Relaxed surfaces of Hf6C5Hg4 (R-3m)

Miller indices refer to the conventional cell with roughly a = 3.3 Å, c = 74.7 Å. A slab's termination, or an adsorbate's site, needn't be the most stable one. Unless it was free, the lattice is the bulk crystal's, which may come from another functional.

A (0 1 -1 11) slab (20 C, 24 Hf and 16 Hg atoms), relaxed in r2SCAN with the first 22 atoms held:
60
Lattice="3.3105 0 0 1.6553 27.0766 0 0 0 25.2225" pbc="T T F"
C 1.655 12.735 10.889
Hf 1.655 22.699 10.939
Hg 3.311 25.229 10.968
Hf 3.311 11.213 11.285
C 3.311 21.29 11.382
C 1.655 9.488 11.595
Hf 1.655 19.565 11.692
Hg 1.655 5.549 12.009
Hf 3.311 8.079 12.038
C 3.311 18.043 12.088
Hf 1.655 16.413 12.438
Hg 0 0.003 12.784
Hg 1.655 2.585 12.835
C 3.311 14.832 12.81
Hf 1.655 13.252 13.181
C 3.311 11.622 13.531
Hf 3.311 21.586 13.581
Hg 1.655 24.116 13.61
Hf 1.655 10.1 13.927
C 1.655 20.177 14.024
C 3.311 8.375 14.237
Hf 3.311 18.452 14.334
Hg 3.306 1.962 7.091
Hg 1.656 26.167 7.616
Hg 1.654 4.566 7.713
C 3.311 16.713 7.732
Hf 1.655 15.402 7.98
C 3.311 13.739 8.312
Hf 3.31 23.752 8.446
Hf 1.655 12.31 8.725
C 1.655 22.4 8.686
C 3.311 10.588 8.988
Hg 3.311 6.688 9.224
Hf 3.31 20.683 9.178
Hf 1.655 9.241 9.386
C 1.655 19.249 9.461
Hf 3.31 17.539 9.735
Hg 1.655 0.937 9.882
C 1.655 15.934 10.18
Hg 3.31 3.524 10.311
Hf 3.311 14.363 10.572
Hg 3.31 4.342 14.688
Hf 1.655 6.924 14.655
C 1.655 16.936 14.739
Hf 3.311 15.307 15.023
C 1.655 13.738 15.505
Hf 3.311 12.066 15.768
Hg 3.308 25.831 15.783
Hg 3.309 1.292 15.95
C 1.655 10.511 16.195
Hf 1.655 20.437 16.235
Hg 3.311 22.991 16.305
Hf 3.31 8.966 16.404
C 3.311 19.04 16.629
C 1.655 7.296 16.938
Hf 1.655 17.409 16.875
Hf 3.311 5.942 17.179
C 3.311 15.808 17.346
Hg 1.655 3.445 17.454
Hf 1.655 14.373 17.551

A (0 1 -1 11) slab (20 C, 24 Hf and 16 Hg atoms), relaxed in r2SCAN with the first 24 atoms held:
60
Lattice="3.3105 0 0 1.6553 27.0766 0 0 0 25.2184" pbc="T T F"
Hg 1.655 9.264 10.539
Hf 1.655 19.931 10.885
C 3.311 18.3 11.235
Hf 1.655 1.188 11.285
Hg 3.311 3.718 11.314
Hf 1.655 16.779 11.631
C 1.655 26.856 11.728
C 3.311 15.053 11.941
Hf 3.311 25.131 12.038
Hg 3.311 11.114 12.355
Hf 1.655 13.644 12.384
C 1.655 23.609 12.434
Hf 3.311 21.978 12.784
Hg 1.655 5.569 13.13
Hg 3.311 8.151 13.181
C 1.655 20.398 13.156
Hf 3.311 18.818 13.527
Hf 3.311 0.075 13.927
C 1.655 17.187 13.877
Hg 1.655 2.605 13.956
Hf 3.311 15.665 14.273
C 3.311 25.743 14.37
C 1.655 13.94 14.583
Hf 1.655 24.017 14.68
Hg 1.654 7.538 7.477
Hf 3.311 24.01 7.679
Hg 3.31 10.187 7.924
C 1.655 22.611 7.872
Hg 1.655 4.671 8
Hf 3.311 20.951 8.361
C 1.655 19.404 8.618
Hf 3.311 2.252 8.786
C 1.655 0.878 9.027
Hf 3.311 17.875 9.067
C 1.655 16.193 9.321
Hg 1.655 12.294 9.547
Hf 1.655 26.303 9.476
Hf 3.311 14.823 9.726
C 3.311 24.679 9.73
Hf 1.655 23.096 10.212
Hg 3.31 6.589 10.294
C 3.311 21.484 10.489
Hg 1.655 9.915 15.024
Hf 3.311 12.486 15.002
C 3.311 22.493 15.062
Hf 1.655 20.846 15.509
C 3.311 19.188 15.773
Hg 3.311 4.365 16.113
Hf 1.655 17.692 16.061
Hg 1.655 6.881 16.332
C 3.311 16.052 16.529
Hg 3.311 1.527 16.65
Hf 3.311 26.027 16.573
Hf 1.655 14.558 16.756
C 1.655 24.723 16.94
C 3.311 12.857 17.278
Hf 3.311 22.941 17.282
Hf 1.655 11.515 17.523
C 1.655 21.692 17.513
Hg 3.31 9.017 17.806

A (0 1 -1 11) slab (20 C, 24 Hf and 16 Hg atoms), relaxed in r2SCAN with the first 20 atoms held:
60
Lattice="3.3105 0 0 1.6553 27.0766 0 0 0 25.3558" pbc="T T F"
Hf 3.311 19.752 10.986
Hg 1.655 3.343 11.332
Hg 3.311 5.924 11.382
C 1.655 18.172 11.357
Hf 3.311 16.592 11.728
C 1.655 14.961 12.078
Hf 1.655 24.926 12.128
Hg 1.655 0.379 12.157
Hf 3.311 13.439 12.474
C 3.311 23.517 12.572
C 1.655 11.714 12.784
Hf 1.655 21.791 12.882
Hg 1.655 7.775 13.199
Hf 3.311 10.305 13.228
C 3.311 20.269 13.278
Hf 1.655 18.639 13.628
Hg 3.311 2.229 13.974
Hg 1.655 4.811 14.024
C 3.311 17.059 13.999
Hf 1.655 15.479 14.37
C 1.655 13.61 7.679
Hf 1.655 23.902 7.795
Hg 1.655 9.79 7.945
Hf 3.311 12.471 7.912
C 3.311 22.471 7.982
Hg 1.655 6.898 8.419
Hg 3.31 4.253 8.493
Hf 1.655 20.823 8.477
C 3.311 19.287 8.735
Hg 3.31 1.397 8.984
Hf 1.655 17.699 9.182
C 3.311 16.139 9.464
Hf 3.311 26.004 9.497
Hf 1.655 14.584 9.696
C 1.655 24.568 9.901
C 3.311 12.794 10.143
Hf 3.311 22.921 10.303
Hg 3.31 8.858 10.631
Hf 1.655 11.458 10.598
C 1.655 21.346 10.626
C 3.311 13.884 14.729
Hg 1.655 26.372 14.725
Hf 3.311 23.773 14.758
Hf 1.655 12.31 15.053
C 1.655 22.436 15.213
C 3.311 10.663 15.454
Hf 3.311 20.647 15.659
Hf 1.655 9.227 15.859
C 1.655 19.092 15.892
Hf 3.311 17.532 16.174
Hg 3.311 6.757 16.371
C 1.655 15.943 16.621
Hg 1.656 1.256 16.937
Hg 3.311 3.901 16.863
Hf 3.311 14.408 16.879
C 1.655 12.759 17.374
Hf 1.655 22.76 17.444
Hg 3.31 25.44 17.411
Hf 3.311 11.328 17.561
C 3.311 21.62 17.676

A (01-18) slab (20 C, 24 Hf and 16 Hg atoms), relaxed in r2SCAN with the first 24 atoms held:
60
Lattice="3.3105 0 0 0 26.0976 0 0 0 25.5896" pbc="T T F"
Hf 0 18.983 10.789
C 0 25.859 10.897
C 1.655 17.298 11.272
Hf 1.655 24.272 11.41
Hg 1.655 5.958 11.796
Hf 0 15.941 11.856
C 0 22.738 11.94
Hf 0 3.438 12.023
Hg 1.655 13.421 12.084
Hf 1.655 21.204 12.469
C 1.655 2.081 12.607
C 0 19.617 12.982
Hf 0 0.396 13.09
Hg 1.655 10.556 13.205
Hg 0 7.982 13.416
Hf 1.655 18.143 13.53
C 1.655 25.019 13.638
C 0 16.458 14.014
Hf 0 23.432 14.152
Hg 0 5.118 14.537
Hf 1.655 15.101 14.597
C 1.655 21.898 14.681
Hf 1.655 2.598 14.765
Hg 0 12.581 14.825
Hg 0 9.389 7.527
C 0 21.003 7.726
Hf 0 2.024 7.814
Hg 1.655 12.01 7.865
C 1.655 0.641 8.145
Hf 1.655 19.782 8.089
Hg 0 6.632 8.432
C 0 18.052 8.61
Hf 0 25.119 8.806
Hf 1.655 16.795 9.118
Hg 0 14.228 9.231
C 1.655 23.685 9.226
Hf 1.655 4.276 9.305
Hf 0 22.041 9.643
C 0 2.884 9.85
C 1.655 20.462 10.247
Hf 1.655 1.275 10.411
Hg 1.655 8.647 10.492
Hg 0 11.252 10.571
Hf 0 20.349 15.133
C 0 1.289 15.353
C 1.655 18.812 15.779
Hf 1.655 25.671 15.952
Hf 0 17.24 16.186
Hg 1.655 7.19 16.33
C 0 24.103 16.342
Hg 0 9.69 16.412
C 1.655 15.651 16.819
Hf 1.655 22.641 16.757
Hf 0 14.324 17.206
Hg 1.655 4.446 17.329
C 0 21.031 17.42
Hf 0 1.808 17.547
Hg 1.655 11.884 17.705
Hf 1.655 19.675 17.753
C 1.655 0.688 17.883

A (1 1 -2 12) slab (35 C, 42 Hf and 28 Hg atoms), relaxed in r2SCAN with the first 39 atoms held:
105
Lattice="5.734 0 0 1.9113 25.8161 0 0 0 25.9432" pbc="T T F"
Hf 2.867 14.841 10.963
C 1.911 21.571 11.036
Hf 4.778 2.484 11.109
Hg 5.734 9.822 11.344
C 6.69 15.93 11.252
Hf 5.734 22.839 11.373
Hf 4.778 17.35 11.629
Hg 2.867 4.749 11.71
C 3.823 24.16 11.723
C 2.867 18.557 11.949
Hg 1.911 12.152 11.962
Hf 1.911 25.367 12.044
Hg 4.778 7.079 12.329
Hf 6.69 19.878 12.3
C 3.823 0.971 12.421
Hf 5.734 14.417 12.563
C 4.778 21.146 12.636
Hf 1.911 2.06 12.709
Hg 2.867 9.398 12.944
C 3.823 15.505 12.852
Hf 2.867 22.414 12.973
Hf 1.911 16.926 13.229
Hg 5.734 4.324 13.31
C 6.69 23.735 13.323
C 5.734 18.133 13.549
Hg 4.778 11.728 13.562
Hf 4.778 24.942 13.643
Hg 1.911 6.654 13.928
Hf 3.823 19.454 13.9
C 0.956 0.547 14.02
Hf 2.867 13.992 14.163
C 1.911 20.722 14.236
Hf 4.778 1.635 14.309
Hg 5.734 8.973 14.544
C 6.69 15.081 14.452
Hf 5.734 21.99 14.573
Hf 4.778 16.501 14.829
Hg 2.867 3.9 14.91
C 3.823 23.311 14.923
Hg 1.631 7.954 7.259
Hf 3.581 21.109 7.675
C 0.794 2.269 7.794
Hf 2.587 15.659 7.887
C 1.856 22.262 7.93
Hf 4.779 3.234 7.955
Hg 6.088 10.481 8.121
Hg 2.826 5.52 8.175
C 6.602 16.728 8.169
Hf 5.722 23.629 8.338
Hf 4.79 18.079 8.562
C 3.916 24.953 8.64
Hg 1.775 12.923 8.717
C 2.898 19.463 8.753
Hf 0.221 0.451 8.883
Hg 4.693 7.842 8.888
Hf 6.727 20.728 9.231
C 3.905 1.882 9.255
C 4.766 21.981 9.339
Hf 1.95 2.908 9.38
Hf 5.725 15.22 9.419
Hg 3.019 10.169 9.647
C 3.798 16.396 9.584
Hf 2.877 23.314 9.768
Hg 5.755 5.243 9.909
Hf 1.913 17.758 10.012
C 6.703 24.562 10.031
Hg 4.682 12.567 10.213
C 5.718 18.968 10.296
Hf 4.831 25.803 10.418
Hg 1.873 7.499 10.719
C 0.985 1.389 10.787
Hf 3.828 20.28 10.753
C 2.852 17.732 15.178
Hf 1.923 24.544 15.194
Hg 1.943 11.255 15.281
Hf 6.643 19.022 15.532
C 3.845 0.152 15.672
Hf 5.723 13.544 15.79
Hf 1.91 1.221 15.933
C 4.779 20.309 15.919
Hg 4.686 6.088 16.128
Hg 3.039 8.503 16.127
C 3.804 14.618 16.099
Hf 2.873 21.534 16.192
Hf 1.908 16.09 16.491
Hg 5.89 3.527 16.623
C 6.73 22.879 16.597
C 5.655 17.24 16.708
Hf 4.786 24.134 16.76
Hg 4.775 10.956 17.063
Hf 3.658 18.531 17.068
C 2.89 25.454 17.175
C 1.82 19.94 17.327
Hf 4.905 0.806 17.432
Hf 2.68 13.248 17.437
C 6.641 14.257 17.516
Hf 5.771 21.217 17.609
Hg 6.141 8.289 17.775
Hf 4.865 15.716 17.887
Hg 3.092 3.112 18.034
C 3.884 22.615 18.032
Hg 2.024 5.795 18.06
C 3.097 16.759 18.155
Hf 2.156 23.753 18.266
Hg 1.942 10.685 18.694

A (11-29) slab (35 C, 42 Hf and 28 Hg atoms), relaxed in r2SCAN with the first 37 atoms held:
105
Lattice="5.734 0 0 -0.9557 25.442 0 0 0 26.2738" pbc="T T F"
Hf 1.911 3.167 11.163
Hf 3.823 20.601 11.257
Hg 4.778 12.869 11.406
C 1.911 21.888 11.513
Hg 0 5.465 11.621
Hf 0 23.175 11.77
Hf 2.867 15.167 11.864
C 3.823 24.515 12.036
Hg 1.911 7.829 12.091
C 0.956 16.272 12.083
Hf 2.867 0.298 12.28
Hf 4.778 17.713 12.37
C 0.956 1.74 12.567
Hg 0 10.182 12.559
C 2.867 18.938 12.614
Hf 4.778 2.844 12.787
Hf 0.956 20.278 12.881
Hg 1.911 12.546 13.03
C 4.778 21.565 13.137
Hg 2.867 5.142 13.244
Hf 2.867 22.852 13.393
Hf 0 14.844 13.487
Hg 4.778 7.506 13.714
C 3.823 15.949 13.707
C 0.956 24.192 13.66
Hf 4.778 25.417 13.903
Hf 1.911 17.39 13.994
C 3.823 1.416 14.19
Hg 2.867 9.859 14.183
C 0 18.615 14.237
Hf 1.911 2.521 14.41
Hf 3.823 19.955 14.504
Hg 4.778 12.223 14.653
C 1.911 21.242 14.76
Hg 0 4.819 14.867
Hf 0 22.529 15.016
Hf 2.867 14.521 15.11
Hg 3.618 10.862 7.648
Hf 1.638 18.613 7.673
C -0.094 19.769 7.837
C 3.672 2.79 7.875
Hf 1.932 3.767 7.998
Hg 2.221 8.34 8.094
Hg 4.629 13.505 8.222
Hf 3.754 21.174 8.171
Hg 0.169 6.173 8.334
C 1.911 22.496 8.342
Hf 2.725 15.8 8.704
Hf 0.021 23.803 8.682
C 0.925 16.999 8.882
C 3.934 25.16 8.908
Hf 3.108 1.01 9.052
Hf 4.755 18.325 9.208
C 1.045 2.473 9.345
Hg 0.454 10.545 9.272
C 2.812 19.596 9.289
Hf 4.825 3.494 9.432
Hg 1.78 13.13 9.618
Hf 0.939 20.936 9.616
C 4.77 22.213 9.803
Hg 2.926 5.817 9.972
Hf 2.87 23.528 10.105
Hg 4.708 8.187 10.21
Hf -0.013 15.481 10.197
C 0.977 24.83 10.328
C 3.787 16.57 10.415
Hf 0.054 0.63 10.637
Hf 1.889 18.013 10.794
C 3.858 2.061 10.911
Hg 2.998 10.504 11.025
C -0.039 19.262 10.99
Hg 1.781 7.184 15.249
C 3.861 23.868 15.283
C 0.92 15.627 15.363
Hf 1.934 25.117 15.48
Hf 4.724 17.058 15.637
C 0.991 1.118 15.859
C 2.845 18.3 15.945
Hf 4.792 2.207 16.077
Hg 0.07 9.501 16.064
Hf 0.952 19.602 16.169
Hg 1.853 11.871 16.301
C 4.786 20.917 16.471
Hg 2.999 4.558 16.656
Hf 2.884 22.194 16.658
Hf -0.047 14.194 16.842
C 3.733 15.215 16.929
Hg 4.325 7.143 17.002
C 1.011 23.534 16.985
Hf -0.932 24.805 17.065
Hf 1.67 16.678 17.221
C 3.853 0.689 17.392
C -0.111 17.97 17.366
Hf 2.053 1.888 17.57
Hf 3.802 19.327 17.592
Hg 4.609 11.515 17.94
C 1.912 20.634 17.932
Hg 0.15 4.183 18.052
Hf 0.068 21.956 18.103
Hg 2.558 9.348 18.18
Hf 2.846 13.921 18.276
C 1.106 14.898 18.399
C 3.917 23.361 18.437
Hg 1.16 6.826 18.625
Hf 2.184 24.517 18.6

A (1 1 -2 12) slab (35 C, 42 Hf and 28 Hg atoms), relaxed in r2SCAN with the first 41 atoms held:
105
Lattice="5.734 0 0 1.9113 25.8161 0 0 0 26.1074" pbc="T T F"
C 4.778 22.844 10.915
Hf 1.911 3.758 10.989
C 3.823 17.203 11.131
Hg 2.867 11.096 11.223
Hf 2.867 24.113 11.252
Hf 1.911 18.624 11.508
Hg 5.734 6.023 11.59
C 6.69 25.434 11.603
Hg 4.778 13.426 11.841
C 5.734 19.831 11.828
Hf 2.867 0.824 11.923
Hg 1.911 8.352 12.208
Hf 3.823 21.152 12.179
C 0.956 2.245 12.3
Hf 2.867 15.69 12.442
C 1.911 22.42 12.515
Hf 4.778 3.334 12.589
C 6.69 16.779 12.731
Hg 5.734 10.671 12.823
Hf 5.734 23.688 12.852
Hf 4.778 18.199 13.108
Hg 2.867 5.598 13.189
C 3.823 25.009 13.202
Hg 1.911 13.001 13.441
C 2.867 19.406 13.428
Hf 5.734 0.4 13.523
Hg 4.778 7.928 13.808
Hf 6.69 20.727 13.779
C 3.823 1.82 13.9
Hf 5.734 15.266 14.042
C 4.778 21.995 14.115
Hf 1.911 2.909 14.188
C 3.823 16.354 14.331
Hg 2.867 10.247 14.423
Hf 2.867 23.263 14.452
Hf 1.911 17.775 14.708
Hg 5.734 5.173 14.789
C 6.69 24.584 14.802
Hg 4.778 12.577 15.041
C 5.734 18.982 15.028
Hf 4.778 25.791 15.123
C 3.646 3.57 7.678
Hf 5.432 16.944 7.745
Hf 1.909 4.543 7.858
C 4.497 23.758 7.911
Hg 3.482 11.636 7.954
C 3.696 17.945 8.018
Hf 2.77 24.879 8.212
Hg 5.901 6.921 8.429
Hg 2.087 9.157 8.352
Hf 1.842 19.374 8.443
C 4.81 0.453 8.558
Hg 4.609 14.2 8.565
Hf 3.056 1.711 8.741
C 5.804 20.576 8.723
Hf 3.942 22.059 9.041
C 1.028 3.176 9.135
Hf 4.804 4.182 9.265
Hf 2.836 16.503 9.297
C 1.977 23.31 9.375
Hg 6.041 11.36 9.518
C 6.643 17.635 9.464
Hf 5.719 24.546 9.583
Hg 2.942 6.511 9.903
Hf 4.763 19.076 9.895
C 1.915 0.07 9.958
Hg 1.808 13.827 10.103
C 2.848 20.253 10.148
Hf 5.774 1.254 10.297
Hg 4.711 8.865 10.417
Hf 6.729 21.588 10.531
C 3.85 2.68 10.673
Hf 5.714 16.119 10.832
Hg 1.734 7.564 15.334
Hf 3.81 20.291 15.313
C 0.972 1.412 15.544
Hf 2.8 14.831 15.67
Hf 4.779 2.478 15.833
C 1.918 21.599 15.763
C 6.635 15.953 16.025
Hf 5.729 22.84 16.06
Hg 5.611 9.85 16.315
Hf 4.746 17.302 16.304
C 3.847 24.112 16.497
Hg 3.004 4.757 16.58
C 2.853 18.577 16.74
Hf 1.903 25.408 16.665
Hg 1.8 12.217 16.798
Hf 6.632 19.847 16.859
C 3.83 0.885 17.067
Hg 4.264 7.323 17.087
Hf 5.431 14.44 17.246
Hf 2.025 2.053 17.327
C 4.717 21.089 17.333
C 3.7 15.567 17.432
Hf 2.806 22.484 17.504
Hf 1.841 16.946 17.748
Hg 5.905 4.354 17.935
C 6.725 23.835 17.892
C 5.749 18.28 18.117
Hg 2.607 9.663 18.193
Hf 4.995 25.006 18.16
Hf 4.017 19.463 18.399
Hg 1.176 7.041 18.634
Hg 4.597 11.971 18.633

A (11-26) slab (35 C, 42 Hf and 28 Hg atoms), relaxed in r2SCAN with the first 39 atoms held:
105
Lattice="5.734 0 0 1.9113 25.1713 0 0 0 26.3065" pbc="T T F"
Hg 2.867 12.468 11.112
Hf 5.734 25.166 11.127
C 1.911 1.349 11.307
Hg 4.778 14.858 11.429
Hf 5.734 2.587 11.471
C 3.823 4.044 11.664
Hf 2.867 17.181 11.737
Hf 1.911 5.161 11.812
C 6.69 18.297 11.885
Hg 5.734 7.483 12.12
Hf 4.778 19.754 12.079
C 2.867 20.992 12.243
Hg 1.911 9.873 12.437
Hf 6.69 22.347 12.423
C 4.778 23.647 12.595
Hg 5.734 12.251 12.753
Hf 2.867 24.948 12.768
C 4.778 1.132 12.948
Hf 2.867 2.369 13.112
Hg 1.911 14.64 13.07
C 0.956 3.826 13.305
Hf 5.734 16.963 13.378
Hf 4.778 4.943 13.453
C 3.823 18.079 13.526
Hf 1.911 19.536 13.72
Hg 2.867 7.265 13.761
C 5.734 20.774 13.884
Hg 4.778 9.655 14.078
Hf 3.823 22.129 14.064
C 1.911 23.43 14.236
Hg 2.867 12.033 14.394
Hf 5.734 24.73 14.409
C 1.911 0.914 14.588
Hg 4.778 14.423 14.711
Hf 5.734 2.152 14.753
C 3.823 3.609 14.946
Hf 2.867 16.745 15.019
Hf 1.911 4.725 15.094
C 6.69 17.862 15.167
Hg 4.321 9.947 7.389
Hf 3.567 22.976 7.669
Hg 3.242 12.689 7.788
C 7.566 24.154 7.779
Hf 3.799 0.378 8.005
C 1.921 1.772 8.11
Hg 4.552 15.312 8.159
Hf 5.828 3.048 8.345
Hg 5.765 7.632 8.312
C 3.945 4.468 8.486
Hf 2.634 17.646 8.532
Hf 2.175 5.522 8.556
C 6.614 18.727 8.723
Hf 4.797 20.107 8.941
Hg 1.714 10.106 9.031
C 2.892 21.487 8.956
C 4.753 24.062 9.209
Hg 5.936 12.595 9.312
Hf 6.717 22.793 9.265
Hf 0.956 0.246 9.467
C 4.786 1.534 9.567
Hg 1.819 15.029 9.654
Hf 2.893 2.81 9.81
C 1.003 4.234 9.966
Hf 5.721 17.376 10.091
Hf 4.815 5.385 10.16
C 3.795 18.56 10.177
Hg 2.919 7.735 10.323
Hf 1.913 19.951 10.425
C 5.715 21.196 10.559
Hg 4.719 10.082 10.816
Hf 3.824 22.547 10.839
C 1.892 23.853 10.946
Hg 5.784 7.11 15.316
Hf 4.771 19.309 15.299
C 2.845 20.581 15.537
Hf 6.635 21.902 15.727
Hg 5.937 11.739 16.014
C 4.765 23.225 15.951
Hf 2.859 24.491 16.096
C 4.789 0.677 16.303
Hg 1.818 9.319 16.313
Hf 2.885 1.935 16.401
Hg 1.841 14.159 16.523
C 1.005 3.371 16.633
Hf 4.821 4.541 16.724
Hf 5.733 16.516 16.687
C 3.805 17.621 16.847
Hg 3.073 6.885 17.146
Hf 1.901 19.127 17.051
C 5.648 20.282 17.105
Hf 3.653 21.609 17.304
C 1.797 23.035 17.401
Hf 5.741 24.307 17.529
Hg 3.284 11.491 17.623
C 1.914 0.577 17.797
Hf 5.818 1.795 17.89
Hg 4.601 14.044 17.987
C 3.977 3.243 18.125
Hf 2.184 4.242 18.314
Hf 2.711 16.426 18.283
C 6.656 17.426 18.316
Hg 5.011 9.242 18.402
Hf 4.859 18.93 18.475
Hg 6.106 6.611 18.644
C 3.099 20.004 18.615
